Relaxed point defects in YTa3N6 (P21/m)

Each is one defect in a periodic cell, named by the atoms that it adds and removes. Nearby atoms may have rearranged, and its site needn't be the most stable one. Unless it was free, the lattice is the bulk crystal's, which may come from another functional.

Y in place of one N atom (N47Ta24Y9, charge +5, atomic moments summing to 0.8 μB), loosely relaxed in r2SCAN:
80
Lattice="-5.8451 0 -8.4466 8.5314 -6.3012 0.0015 -8.5314 -6.3012 -0.0015" pbc="T T T"
Ta -8.533 -8.724 -8.393
Ta -0.091 -5.541 -8.334
Ta -8.676 -2.402 -8.304
N -7.013 -7.138 -8.162
N -7.166 -10.268 -8.07
N -7.004 -3.864 -8.136
N 1.322 -7.1 -8.029
N -2.12 -8.673 -7.632
N -2.088 -5.494 -7.588
N -2.132 -2.336 -7.597
Y -9.932 -6.675 -6.91
Y -5.751 -8.649 -6.807
Y 2.671 -5.516 -6.847
Y -5.811 -2.342 -6.821
Y -5.698 -5.519 -6.696
N -3.836 -0.568 -6.619
N -3.84 -10.3 -6.544
N -3.867 -7.098 -6.465
N -3.951 -3.911 -6.478
N -8.454 -8.526 -6.251
N -8.244 -5.474 -6.262
N -0.085 -8.706 -6.183
N -0.044 -5.512 -6.192
Ta -2.554 -8.722 -5.679
Ta -2.617 -5.627 -5.625
Ta -2.843 -2.555 -5.526
Ta -3.169 -11.761 -5.266
Ta 0.189 -3.855 -5.084
N -6.298 -10.233 -4.99
N -6.23 -7.075 -4.97
Ta 0.179 -7.083 -4.985
N 2.237 -7.08 -4.966
Ta -8.34 -4.011 -4.995
N -6.275 -3.91 -4.964
Ta -8.219 -7.091 -4.736
N -10.418 -7.006 -4.649
N -1.852 -3.937 -4.576
N -1.878 -10.314 -4.534
N -1.858 -7.133 -4.532
N -3.96 -8.707 -3.943
N -3.96 -5.516 -3.932
N -4.003 -2.353 -3.899
N 4.408 -5.504 -3.675
Ta -5.952 -8.729 -3.574
N 0.442 -8.686 -3.461
Ta 2.447 -8.669 -3.54
Ta -5.951 -5.497 -3.456
N 0.397 -5.523 -3.518
N 0.439 -2.342 -3.481
N -8.047 -5.521 -3.428
Ta 2.357 -5.543 -3.378
Ta -3.217 -10.17 -2.67
Ta -3.298 -7.103 -2.703
Ta 5.252 -7.14 -2.657
Ta -3.319 -3.953 -2.656
N -5.572 -7.125 -2.356
N -5.548 -3.907 -2.305
N 2.697 -7.12 -2.24
N 2.653 -3.896 -2.23
N -1.908 -5.488 -2.12
N -2.018 -11.844 -1.956
N -2.01 -8.667 -2
N -2.078 -2.398 -1.97
Y 0.018 -3.902 -1.77
Y -0.168 -10.252 -1.727
Y -0.006 -7.122 -1.737
Y -0.3 -0.786 -1.661
N 4.718 -7.121 -0.757
N 4.736 -3.936 -0.784
N -3.747 -6.942 -0.7
N -3.78 -4.166 -0.568
N 1.316 -8.726 -0.458
N -7.153 -5.508 -0.506
N 1.235 -2.331 -0.482
N 1.344 -5.514 -0.432
Ta -6.055 -7.202 -0.334
Ta -2.201 -5.447 -0.188
Ta 2.611 -10.132 -0.132
Ta 2.734 -7.03 -0.052
Ta 2.766 -3.959 -0.055

Y in place of one Ta atom (N48Ta23Y9, charge -2), loosely relaxed in r2SCAN:
80
Lattice="-5.8451 0 -8.4466 8.5314 -6.3012 0.0015 -8.5314 -6.3012 -0.0015" pbc="T T T"
Ta -8.572 -8.647 -8.37
Ta -8.599 -5.486 -8.405
Ta -0.043 -5.483 -8.39
Ta -8.583 -2.332 -8.378
N -7.153 -10.26 -8.097
N -7.185 -7.06 -8.091
N 1.376 -7.092 -8.1
N -7.18 -3.98 -8.084
N -10.615 -5.521 -7.82
N -2.031 -8.652 -7.584
N -2.049 -5.518 -7.597
N -2.023 -2.382 -7.576
Y -5.85 -8.637 -6.796
Y -5.807 -5.512 -6.79
Y 2.743 -5.512 -6.801
Y -5.852 -2.366 -6.803
N -3.98 -10.093 -6.499
N -3.972 -0.921 -6.496
N -3.945 -7.063 -6.436
N -3.953 -3.954 -6.438
N -8.358 -8.658 -6.242
N 0.156 -8.635 -6.244
N -8.591 -5.498 -6.207
N 0.085 -5.497 -6.234
Ta -2.814 -8.661 -5.736
Y -11.133 -5.5 -5.666
Ta -2.674 -5.509 -5.699
Ta -2.823 -2.364 -5.737
N -6.253 -10.208 -4.954
Ta -8.372 -7.03 -4.957
N -6.278 -7.036 -4.97
Ta 0.196 -7 -4.968
N 2.277 -7.032 -4.965
N -6.278 -3.906 -4.958
Ta 0.202 -3.859 -4.977
Ta -8.362 -3.831 -4.983
N -1.849 -7.053 -4.615
N -1.845 -3.954 -4.619
N -1.807 -10.03 -4.506
N -1.804 -0.976 -4.511
N -4.003 -8.645 -3.771
N -3.991 -5.509 -3.795
N -4.003 -2.372 -3.764
N 4.557 -5.508 -3.693
Ta -6.046 -8.811 -3.463
Ta 2.482 -8.808 -3.468
N 0.441 -8.659 -3.501
Ta -6.062 -5.655 -3.494
Ta 2.513 -5.66 -3.485
N -8.113 -5.548 -3.498
N 0.438 -5.543 -3.496
N 0.44 -2.414 -3.497
Ta -3.046 -10.164 -2.804
Ta -3.068 -7.026 -2.785
Ta 5.517 -7.047 -2.787
Ta -3.06 -3.884 -2.79
N -6.016 -7.114 -2.208
N 2.518 -7.116 -2.204
N -6.031 -3.972 -2.205
N 2.524 -3.972 -2.199
N -1.845 -11.835 -1.987
N -1.858 -8.667 -1.967
N -1.879 -5.531 -1.996
N -1.849 -2.395 -1.973
Y -0.015 -10.246 -1.658
Y -0.013 -7.09 -1.662
Y -0.01 -3.954 -1.658
Y -8.53 -7.096 -1.648
N -3.781 -10.25 -0.892
N -3.784 -7.155 -0.922
N 4.747 -7.098 -0.895
N -3.787 -3.891 -0.928
N 1.288 -8.621 -0.357
N 1.296 -2.408 -0.358
N -7.259 -5.516 -0.331
N 1.317 -5.515 -0.326
Ta 2.736 -10.259 -0.11
Ta -5.785 -7.125 -0.105
Ta 2.731 -7.119 -0.113
Ta 2.738 -3.965 -0.109

Ta in place of one N atom (N47Ta25Y8, charge +2), loosely relaxed in r2SCAN:
80
Lattice="-5.8451 0 -8.4466 8.5314 -6.3012 0.0015 -8.5314 -6.3012 -0.0015" pbc="T T T"
Ta -0.066 -5.559 -8.348
Ta -8.647 -2.32 -8.34
N -7.125 -10.324 -8.121
N 1.325 -7.103 -8.061
N -7.262 -7 -8.005
N -7.198 -3.918 -8.043
N -10.542 -8.659 -7.555
N -2.07 -8.631 -7.595
N -2.054 -5.541 -7.589
N -10.477 -5.376 -7.491
Ta -9.347 -7.042 -6.967
Y -5.823 -5.517 -6.772
Y 2.707 -5.513 -6.772
Y -5.88 -2.355 -6.76
Y -5.834 -8.646 -6.731
N -3.962 -3.97 -6.462
N -4.019 -0.774 -6.467
N -3.97 -10.182 -6.448
N -3.936 -7.084 -6.416
N -8.268 -8.69 -6.2
N 0.04 -8.628 -6.217
N 0.095 -5.473 -6.236
Ta -2.726 -8.608 -5.714
Ta -2.73 -5.497 -5.708
Ta -2.908 -2.311 -5.679
Ta -2.849 -11.734 -5.625
N -6.262 -6.995 -4.966
Ta 0.141 -6.936 -4.965
N -6.327 -3.912 -4.971
Ta 0.207 -3.841 -4.96
N -6.244 -10.234 -4.903
N -10.285 -7.096 -4.891
N 2.221 -7.069 -4.944
Ta -8.361 -3.727 -4.864
N -1.861 -10.25 -4.602
Ta -8.183 -7.128 -4.555
N -1.896 -7.073 -4.585
N -1.847 -3.891 -4.645
N -3.971 -8.691 -3.831
N 4.552 -5.55 -3.809
N -3.982 -5.472 -3.844
N -4.016 -2.329 -3.85
N 0.397 -8.726 -3.468
Ta 2.503 -8.735 -3.454
Ta 2.47 -5.652 -3.487
N 0.417 -5.571 -3.468
N -8.093 -5.513 -3.458
Ta -5.952 -8.849 -3.417
Ta -5.976 -5.558 -3.449
N 0.474 -2.422 -3.379
Ta -3.008 -3.843 -2.916
Ta -3.07 -10.28 -2.813
Ta -3.262 -7.089 -2.743
Ta 5.548 -7.062 -2.707
N -5.743 -7.11 -2.262
N 2.448 -7.136 -2.197
N 2.565 -4.007 -2.164
N -6.038 -3.934 -2.192
N -1.879 -5.504 -2.111
N -1.852 -11.849 -2.024
N -1.907 -8.663 -2.026
N -1.847 -2.327 -2.048
Y -0.057 -7.108 -1.654
Y 0.036 -10.267 -1.633
Y 0.07 -3.948 -1.632
Y -0.029 -0.794 -1.513
N -3.805 -3.804 -1.006
N 4.694 -7.088 -0.936
N 4.754 -4.025 -0.911
N -3.75 -7.049 -0.751
N -7.198 -5.528 -0.358
N 1.325 -2.352 -0.36
N 1.282 -8.648 -0.309
N 1.303 -5.515 -0.322
Ta -2.618 -5.282 -0.302
Ta 2.739 -10.244 -0.082
Ta -2.596 -8.872 -0.109
Ta -5.848 -7.097 -0.117
Ta 2.676 -7.098 -0.117
Ta 2.771 -3.937 -0.04

Ta in place of one N atom (N47Ta25Y8, charge +4), loosely relaxed in r2SCAN:
80
Lattice="-5.8451 0 -8.4466 8.5314 -6.3012 0.0015 -8.5314 -6.3012 -0.0015" pbc="T T T"
Ta -8.606 -8.809 -8.444
Ta -0.039 -5.589 -8.332
Ta -8.691 -2.408 -8.325
N -7.061 -3.916 -8.057
N -7.151 -10.278 -8.049
N -7.104 -7.076 -8.026
N 1.371 -7.1 -8.003
N -2.149 -2.463 -7.701
N -2.121 -8.661 -7.637
N -2.073 -5.55 -7.617
Ta -9.915 -7.031 -6.874
Y -5.689 -11.82 -6.809
Y -5.761 -8.655 -6.818
Y -5.622 -5.539 -6.759
Y -5.817 -2.392 -6.838
N -12.05 -6.808 -6.698
N -3.756 -10.282 -6.512
N -3.851 -7.116 -6.458
N -3.893 -4 -6.475
N -8.704 -8.611 -6.18
N -0.115 -8.64 -6.171
N -0.106 -5.505 -6.163
N -8.976 -5.338 -6.187
Ta -2.585 -8.603 -5.671
Ta -2.602 -5.578 -5.641
Ta -2.71 -2.58 -5.541
Ta -2.734 -11.619 -5.365
N -6.301 -10.199 -5.017
Ta 0.174 -7.059 -4.951
N 2.271 -7.07 -5.014
N -6.331 -7.044 -5.049
Ta -8.411 -3.933 -4.969
N -6.338 -3.936 -5.009
Ta 0.16 -3.887 -5.034
Ta -8.309 -7.057 -4.684
N -10.411 -7.101 -4.582
N -1.851 -7.086 -4.466
N -1.839 -3.994 -4.456
N -1.835 -10.1 -4.317
N -3.986 -8.634 -3.96
N -3.991 -2.389 -3.962
N -3.974 -5.521 -3.945
N 4.515 -5.493 -3.874
Ta -5.985 -8.701 -3.573
Ta 2.483 -8.649 -3.554
Ta -5.973 -5.46 -3.521
N 0.467 -5.514 -3.476
Ta 2.46 -5.533 -3.457
N 0.47 -8.63 -3.44
N -8.054 -5.513 -3.401
N 0.456 -2.307 -3.431
Ta -3.288 -10.173 -2.752
Ta 5.283 -7.098 -2.756
Ta -3.338 -7.065 -2.684
Ta -3.306 -3.92 -2.684
N -5.577 -7.082 -2.389
N 2.827 -7.095 -2.299
N -5.596 -3.898 -2.335
N 2.778 -3.9 -2.29
N -2.002 -11.869 -1.981
N -1.955 -5.516 -2.028
N -2.061 -2.416 -1.961
N -2.076 -8.614 -1.946
Y -0.198 -10.235 -1.745
Y -0.07 -7.087 -1.707
Y -0.037 -3.918 -1.735
Y -0.258 -0.782 -1.619
N 4.768 -7.14 -0.803
N 4.772 -4.06 -0.829
N -3.838 -6.945 -0.58
N -3.82 -4.088 -0.642
N 1.316 -8.717 -0.468
N 1.338 -5.554 -0.462
N -7.144 -5.5 -0.485
N 1.245 -2.365 -0.478
Ta -5.99 -7.213 -0.318
Ta 2.618 -10.142 -0.155
Ta 2.781 -7.057 -0.101
Ta -2.373 -5.465 -0.09
Ta 2.779 -3.998 -0.088

Ta in place of one N atom (N47Ta25Y8, charge +6), loosely relaxed in r2SCAN:
80
Lattice="-5.8451 0 -8.4466 8.5314 -6.3012 0.0015 -8.5314 -6.3012 -0.0015" pbc="T T T"
Ta -8.501 -8.805 -8.416
Ta -0.063 -5.576 -8.326
Ta -8.703 -2.415 -8.32
N -7.126 -10.295 -8.071
N -6.995 -7.063 -8.111
N -7.07 -3.896 -8.073
N 1.34 -7.087 -8.002
N -2.14 -8.669 -7.644
N -2.085 -5.516 -7.616
N -2.093 -2.501 -7.567
Y -5.867 -2.38 -6.858
Y -5.738 -11.817 -6.831
Y -5.742 -8.642 -6.793
Ta -9.941 -7.107 -6.785
Y -5.618 -5.537 -6.765
N -12.069 -6.798 -6.697
N -3.787 -10.287 -6.517
N -3.83 -7.091 -6.461
N -3.954 -3.919 -6.504
N -8.436 -8.541 -6.264
N -8.831 -5.43 -6.324
N -0.147 -8.665 -6.171
N -0.122 -5.491 -6.169
Ta -2.548 -8.631 -5.687
Ta -2.557 -5.599 -5.644
Ta -2.956 -2.631 -5.405
Ta -2.889 -11.637 -5.332
Ta 0.207 -3.86 -5.056
N -6.297 -10.21 -5.015
Ta 0.183 -7.062 -4.981
N 2.252 -7.082 -5.004
N -6.275 -7.038 -5.022
Ta -8.39 -3.993 -5.023
N -6.342 -3.935 -5.01
N -10.4 -7.135 -4.679
Ta -8.271 -7.099 -4.711
N -1.853 -7.089 -4.482
N -1.849 -3.931 -4.541
N -1.84 -10.192 -4.39
N -3.967 -8.646 -3.978
N -3.955 -5.496 -3.943
N 4.476 -5.506 -3.834
N -4.044 -2.363 -3.83
Ta -5.951 -8.683 -3.553
N 0.429 -8.657 -3.475
Ta 2.418 -8.655 -3.523
Ta -5.964 -5.479 -3.528
N 0.438 -5.491 -3.503
N 0.463 -2.331 -3.45
N -8.064 -5.517 -3.442
Ta 2.421 -5.53 -3.438
Ta -3.287 -10.149 -2.73
Ta -3.315 -7.056 -2.704
Ta 5.273 -7.093 -2.657
Ta -3.333 -3.949 -2.603
N -5.509 -7.085 -2.377
N 2.731 -7.095 -2.276
N -5.632 -3.917 -2.324
N 2.799 -3.901 -2.288
N -2.025 -11.871 -1.983
N -2.063 -8.618 -1.975
N -1.973 -5.499 -2.047
N -2.069 -2.388 -1.949
Y -0.183 -10.245 -1.77
Y -0.043 -7.081 -1.733
Y -0.039 -3.906 -1.741
Y -0.247 -0.78 -1.62
N 4.724 -7.122 -0.768
N 4.779 -3.974 -0.806
N -3.821 -4.093 -0.632
N 1.315 -8.716 -0.47
N -3.815 -6.933 -0.505
N -7.146 -5.521 -0.495
N 1.354 -5.508 -0.463
N 1.277 -2.336 -0.492
Ta -5.977 -7.18 -0.297
Ta 2.609 -10.137 -0.166
Ta 2.746 -7.047 -0.088
Ta -2.33 -5.501 -0.071
Ta 2.782 -3.985 -0.103

Ta in place of one N atom (N47Ta25Y8, charge +8), loosely relaxed in r2SCAN:
80
Lattice="-5.8451 0 -8.4466 8.5314 -6.3012 0.0015 -8.5314 -6.3012 -0.0015" pbc="T T T"
Ta -8.417 -8.821 -8.421
Ta -0.102 -5.58 -8.336
Ta -8.706 -2.414 -8.325
N -7.006 -7.073 -8.097
N -7.115 -10.258 -8.032
N 1.311 -7.088 -7.987
N -7.075 -3.899 -8.042
N -2.141 -8.651 -7.661
N -2.104 -5.516 -7.627
N -2.091 -2.53 -7.508
Ta -9.979 -7.106 -6.879
Y -5.73 -11.814 -6.837
Y -5.706 -8.635 -6.773
N -11.924 -6.659 -6.82
Y -5.604 -5.541 -6.765
Y -5.855 -2.396 -6.842
N -3.774 -10.277 -6.513
N -3.825 -7.09 -6.456
N -3.937 -3.925 -6.473
N -8.884 -5.503 -6.279
N -0.176 -8.685 -6.172
N -8.486 -8.503 -6.213
N -0.151 -5.493 -6.174
Ta -2.546 -8.63 -5.693
Ta -2.562 -5.617 -5.647
Ta -2.876 -2.675 -5.373
Ta -2.834 -11.613 -5.301
Ta 0.217 -3.903 -5.066
N -6.29 -10.213 -5.009
Ta 0.193 -7.075 -4.995
N 2.261 -7.084 -5.019
N -6.286 -7.046 -5.011
Ta -8.387 -3.974 -5.018
N -6.335 -3.954 -5.005
N -10.458 -7.137 -4.661
Ta -8.234 -7.12 -4.654
N -1.85 -7.095 -4.47
N -1.832 -3.973 -4.491
N -1.834 -10.175 -4.38
N -3.961 -8.657 -3.993
N -3.961 -5.498 -3.959
N 4.484 -5.496 -3.856
N -4.043 -2.392 -3.85
Ta -5.923 -8.707 -3.556
N 0.431 -8.669 -3.496
Ta 2.428 -8.664 -3.525
N -8.074 -5.522 -3.46
Ta -5.96 -5.463 -3.544
N 0.445 -5.488 -3.524
Ta 2.428 -5.53 -3.451
N 0.469 -2.335 -3.445
Ta -3.294 -10.167 -2.694
Ta -3.301 -7.061 -2.749
Ta 5.209 -7.11 -2.708
Ta -3.329 -3.967 -2.587
N -5.427 -7.09 -2.382
N 2.798 -7.101 -2.3
N -5.64 -3.928 -2.315
N 2.831 -3.905 -2.282
N -2.058 -11.83 -1.969
N -2.058 -8.609 -1.964
N -1.976 -5.517 -2.03
N -2.093 -2.411 -1.944
Y -0.169 -10.25 -1.778
Y -0.061 -7.085 -1.737
Y -0.051 -3.918 -1.739
Y -0.386 -0.789 -1.633
N 4.731 -7.112 -0.777
N 4.775 -3.932 -0.767
N -7.23 -5.525 -0.552
N -3.82 -4.1 -0.619
N 1.325 -8.704 -0.483
N 1.349 -5.506 -0.485
N 1.255 -2.309 -0.475
Ta -6.073 -7.103 -0.432
N -3.83 -6.908 -0.428
Ta 2.629 -10.105 -0.14
Ta 2.739 -7.032 -0.107
Ta -2.326 -5.484 -0.06
Ta 2.785 -3.97 -0.084

Ta in place of one N atom (N47Ta25Y8, charge +3, atomic moments summing to 0.7 μB), loosely relaxed in r2SCAN:
80
Lattice="-5.8451 0 -8.4466 8.5314 -6.3012 0.0015 -8.5314 -6.3012 -0.0015" pbc="T T T"
Ta -0.073 -5.56 -8.337
Ta -8.649 -2.324 -8.331
N -7.125 -10.327 -8.119
N 1.323 -7.108 -8.051
N -7.184 -3.911 -8.056
N -7.264 -6.978 -7.992
N -10.538 -8.637 -7.558
N -2.076 -8.645 -7.597
N -2.056 -5.533 -7.58
N -10.467 -5.394 -7.475
Ta -9.325 -7.031 -6.974
Y -5.803 -5.514 -6.772
Y 2.691 -5.511 -6.772
Y -5.88 -2.359 -6.76
Y -5.83 -8.645 -6.725
N -3.956 -3.953 -6.47
N -4.025 -0.771 -6.452
N -3.969 -10.191 -6.45
N -3.929 -7.085 -6.418
N -8.274 -8.687 -6.205
N 0.015 -8.64 -6.205
N 0.082 -5.475 -6.232
Ta -2.713 -8.62 -5.706
Ta -2.726 -5.503 -5.693
Ta -2.906 -2.307 -5.697
Ta -2.879 -11.744 -5.627
N -6.272 -6.99 -4.961
Ta 0.142 -6.937 -4.962
N -6.333 -3.918 -4.968
Ta 0.204 -3.839 -4.963
N -6.252 -10.234 -4.907
N -10.279 -7.075 -4.925
N 2.216 -7.072 -4.941
Ta -8.367 -3.726 -4.842
N -1.862 -10.271 -4.606
Ta -8.2 -7.13 -4.559
N -1.898 -7.073 -4.58
N -1.852 -3.884 -4.639
N -3.977 -5.468 -3.852
N -4.01 -2.322 -3.854
N -3.965 -8.698 -3.841
N 4.548 -5.551 -3.812
N 0.4 -8.723 -3.463
Ta 2.511 -8.728 -3.452
N 0.418 -5.577 -3.467
Ta 2.467 -5.646 -3.481
N -8.092 -5.517 -3.457
Ta -5.97 -5.545 -3.455
Ta -5.945 -8.84 -3.422
N 0.474 -2.421 -3.386
Ta -3.01 -3.825 -2.925
Ta -3.064 -10.281 -2.814
Ta -3.269 -7.087 -2.749
Ta 5.495 -7.062 -2.679
N -5.716 -7.11 -2.273
N 2.474 -7.137 -2.199
N 2.568 -4.001 -2.172
N -6.031 -3.93 -2.188
N -1.875 -5.503 -2.123
N -1.866 -11.865 -2.024
N -1.907 -8.672 -2.029
N -1.862 -2.312 -2.048
Y 0.075 -3.942 -1.656
Y 0.032 -10.269 -1.625
Y -0.059 -7.108 -1.648
Y -0.064 -0.797 -1.511
N -3.799 -3.813 -0.988
N 4.684 -7.088 -0.902
N 4.75 -4.028 -0.909
N -3.741 -7.046 -0.754
N -7.175 -5.539 -0.352
N 1.347 -2.336 -0.368
N 1.283 -8.652 -0.316
N 1.314 -5.506 -0.331
Ta -2.592 -5.284 -0.325
Ta 2.755 -10.244 -0.083
Ta -2.601 -8.879 -0.117
Ta -5.856 -7.108 -0.148
Ta 2.672 -7.106 -0.094
Ta 2.775 -3.965 -0.044

Ta in place of one N atom (N47Ta25Y8, charge +5, atomic moments summing to 0.8 μB), loosely relaxed in r2SCAN:
80
Lattice="-5.8451 0 -8.4466 8.5314 -6.3012 0.0015 -8.5314 -6.3012 -0.0015" pbc="T T T"
Ta -8.555 -8.817 -8.429
Ta -0.05 -5.588 -8.336
Ta -8.704 -2.406 -8.332
N -7.136 -10.299 -8.069
N -7.022 -7.045 -8.085
N -7.076 -3.906 -8.059
N 1.352 -7.096 -8.008
N -2.133 -8.658 -7.646
N -2.081 -5.53 -7.621
N -2.099 -2.511 -7.63
Y -5.709 -11.82 -6.817
Y -5.77 -8.644 -6.807
Ta -9.927 -7.107 -6.795
Y -5.614 -5.54 -6.769
Y -5.869 -2.386 -6.849
N -12.07 -6.852 -6.666
N -3.764 -10.297 -6.513
N -3.84 -7.102 -6.459
N -3.946 -3.961 -6.489
N -8.456 -8.552 -6.256
N -8.945 -5.382 -6.266
N -0.13 -8.648 -6.177
N -0.118 -5.494 -6.174
Ta -2.575 -8.613 -5.685
Ta -2.573 -5.577 -5.648
Ta -2.934 -2.6 -5.458
Ta -2.796 -11.638 -5.347
Ta 0.197 -3.862 -5.063
N -6.294 -10.203 -5.02
N 2.256 -7.072 -5.002
N -6.289 -7.026 -5.025
Ta 0.172 -7.05 -4.968
Ta -8.402 -3.952 -5.005
N -6.347 -3.936 -5.008
Ta -8.284 -7.086 -4.693
N -10.394 -7.126 -4.601
N -1.844 -3.92 -4.555
N -1.856 -7.078 -4.478
N -1.838 -10.143 -4.356
N -3.975 -8.635 -3.975
N -3.954 -5.495 -3.933
N -4.042 -2.372 -3.862
N 4.503 -5.51 -3.849
Ta -5.958 -8.691 -3.555
N 0.429 -8.652 -3.469
Ta 2.429 -8.656 -3.511
Ta -5.969 -5.475 -3.536
N 0.445 -5.493 -3.501
Ta 2.437 -5.543 -3.457
N -8.055 -5.517 -3.422
N 0.464 -2.326 -3.447
Ta -3.285 -10.154 -2.758
Ta -3.322 -7.051 -2.692
Ta 5.339 -7.083 -2.722
Ta -3.328 -3.932 -2.621
N -5.531 -7.084 -2.374
N 2.699 -7.092 -2.271
N -5.637 -3.913 -2.321
N 2.793 -3.905 -2.295
N -1.99 -11.875 -1.985
N -2.073 -8.61 -1.962
N -1.971 -5.502 -2.036
N -2.049 -2.412 -1.952
Y -0.189 -10.241 -1.757
Y -0.046 -7.079 -1.722
Y -0.039 -3.915 -1.74
Y -0.224 -0.783 -1.611
N 4.74 -7.129 -0.812
N 4.785 -4.029 -0.837
N -3.827 -4.086 -0.641
N 1.305 -8.723 -0.461
N -3.823 -6.939 -0.513
N -7.135 -5.528 -0.47
N 1.344 -5.521 -0.459
N 1.268 -2.357 -0.486
Ta -5.97 -7.205 -0.288
Ta 2.61 -10.137 -0.153
Ta 2.76 -7.045 -0.101
Ta -2.347 -5.489 -0.069
Ta 2.786 -3.986 -0.115

Ta in place of one N atom (N47Ta25Y8, charge +7, atomic moments summing to 0.8 μB), loosely relaxed in r2SCAN:
80
Lattice="-5.8451 0 -8.4466 8.5314 -6.3012 0.0015 -8.5314 -6.3012 -0.0015" pbc="T T T"
Ta -8.476 -8.816 -8.421
Ta -0.078 -5.581 -8.325
Ta -8.703 -2.418 -8.321
N -7.128 -10.281 -8.055
N -6.995 -7.063 -8.107
N -7.076 -3.893 -8.065
N 1.328 -7.086 -7.994
N -2.141 -8.667 -7.65
N -2.094 -5.516 -7.621
N -2.097 -2.506 -7.561
Y -5.867 -2.386 -6.854
Y -5.731 -11.818 -6.832
Y -5.732 -8.639 -6.788
Ta -9.959 -7.122 -6.8
Y -5.611 -5.538 -6.768
N -12.014 -6.753 -6.742
N -3.785 -10.287 -6.518
N -3.826 -7.092 -6.46
N -3.949 -3.917 -6.503
N -8.845 -5.455 -6.313
N -0.157 -8.671 -6.172
N -8.448 -8.523 -6.245
N -0.136 -5.494 -6.17
Ta -2.549 -8.63 -5.69
Ta -2.555 -5.604 -5.645
Ta -2.939 -2.65 -5.391
Ta -2.873 -11.621 -5.321
Ta 0.214 -3.88 -5.062
N -6.293 -10.212 -5.012
Ta 0.186 -7.071 -4.983
N 2.255 -7.083 -5.006
N -6.273 -7.042 -5.017
Ta -8.39 -3.986 -5.028
N -6.339 -3.944 -5.006
N -10.41 -7.134 -4.688
Ta -8.242 -7.107 -4.678
N -1.852 -7.091 -4.479
N -1.842 -3.944 -4.53
N -1.835 -10.185 -4.385
N -3.964 -8.652 -3.989
N -3.954 -5.491 -3.953
N 4.476 -5.503 -3.842
N -4.044 -2.369 -3.83
Ta -5.932 -8.694 -3.552
N 0.428 -8.66 -3.482
Ta 2.421 -8.653 -3.52
Ta -5.953 -5.465 -3.533
N 0.438 -5.488 -3.511
N -8.065 -5.518 -3.449
Ta 2.42 -5.529 -3.442
N 0.468 -2.333 -3.445
Ta -3.29 -10.155 -2.719
Ta -3.304 -7.054 -2.723
Ta 5.246 -7.095 -2.668
Ta -3.329 -3.952 -2.593
N -5.461 -7.086 -2.378
N 2.746 -7.095 -2.281
N -5.644 -3.92 -2.317
N 2.815 -3.903 -2.287
N -2.039 -11.86 -1.98
N -2.065 -8.613 -1.971
N -1.978 -5.504 -2.041
N -2.077 -2.39 -1.949
Y -0.174 -10.248 -1.772
Y -0.049 -7.082 -1.732
Y -0.05 -3.91 -1.741
Y -0.305 -0.784 -1.619
N 4.723 -7.119 -0.769
N 4.778 -3.967 -0.795
N -3.823 -4.093 -0.632
N 1.318 -8.713 -0.473
N -3.822 -6.917 -0.461
N -7.173 -5.529 -0.514
N 1.352 -5.504 -0.473
N 1.268 -2.325 -0.491
Ta -6.017 -7.157 -0.355
Ta 2.616 -10.127 -0.157
Ta 2.742 -7.045 -0.093
Ta -2.333 -5.502 -0.058
Ta 2.783 -3.986 -0.103

Ta in place of one Y atom (N48Ta25Y7, charge +2), relaxed in r2SCAN:
80
Lattice="-5.8451 0 -8.4466 8.5314 -6.3012 0.0015 -8.5314 -6.3012 -0.0015" pbc="T T T"
Ta -8.602 -8.561 -8.344
Ta -8.57 -5.49 -8.336
Ta -0.102 -5.506 -8.311
Ta -8.614 -2.432 -8.336
N -7.156 -7.074 -8.072
N -7.152 -3.96 -8.072
N 1.557 -6.951 -7.968
N -6.955 -10.432 -7.926
N -10.613 -5.517 -7.625
N -2.098 -5.525 -7.622
N -2.083 -8.711 -7.543
N -2.073 -2.334 -7.544
Ta -5.782 -11.867 -7.165
Y -5.746 -5.518 -6.787
Y -5.787 -8.686 -6.736
Y -5.782 -2.361 -6.731
N -4.007 -10.305 -6.49
N -3.988 -0.732 -6.499
N -3.895 -7.071 -6.436
N -3.895 -3.948 -6.433
N -8.405 -8.659 -6.224
N 0.125 -8.626 -6.229
N -8.503 -5.482 -6.205
N -0.187 -5.481 -6.149
Ta -11.282 -5.501 -5.695
Ta -2.613 -5.504 -5.683
Ta -2.731 -8.638 -5.602
Ta -2.731 -2.369 -5.611
N 2.256 -6.92 -5.102
Ta -8.361 -6.996 -4.966
N -6.286 -7.038 -4.963
Ta -8.34 -3.847 -4.976
Ta 0.217 -3.846 -4.952
N -6.272 -10.214 -4.928
Ta 0.194 -6.995 -4.945
N -6.278 -3.917 -4.924
N -1.874 -10.22 -4.592
N -10.418 -7.086 -4.593
N -1.863 -7.111 -4.54
N -1.847 -3.889 -4.538
N -3.991 -8.654 -3.869
N 4.592 -5.504 -3.881
N -4.002 -2.397 -3.872
N -3.968 -5.503 -3.847
Ta 2.548 -5.59 -3.642
N 0.462 -8.651 -3.485
Ta -6.036 -5.618 -3.53
N -8.114 -5.549 -3.476
N 0.454 -2.402 -3.46
Ta -6.014 -8.752 -3.405
Ta 2.505 -8.793 -3.376
N 0.481 -5.561 -3.446
Ta -3.162 -7.04 -2.767
Ta -3.093 -3.92 -2.769
Ta -3.213 -10.228 -2.699
Ta 5.276 -7.063 -2.715
N 2.883 -7.088 -2.3
N -5.877 -7.072 -2.205
N -5.957 -3.993 -2.172
N 2.866 -3.959 -2.226
N -1.989 -11.829 -1.953
N -1.933 -5.525 -1.991
N -1.933 -8.701 -1.933
N -1.939 -2.359 -1.942
Y -0.061 -10.252 -1.681
Y -8.602 -7.108 -1.697
Y -0.068 -7.089 -1.648
Y -0.039 -3.957 -1.633
N -3.769 -7.107 -0.823
N -3.777 -3.924 -0.834
N -3.698 -10.225 -0.713
N 4.815 -7.115 -0.721
N 1.325 -8.623 -0.393
N 1.349 -5.52 -0.401
N 1.33 -2.39 -0.391
N -7.327 -5.538 -0.315
Ta 2.768 -10.22 -0.052
Ta -5.769 -7.158 -0.063
Ta 2.734 -7.112 -0.072
Ta 2.762 -3.957 -0.065
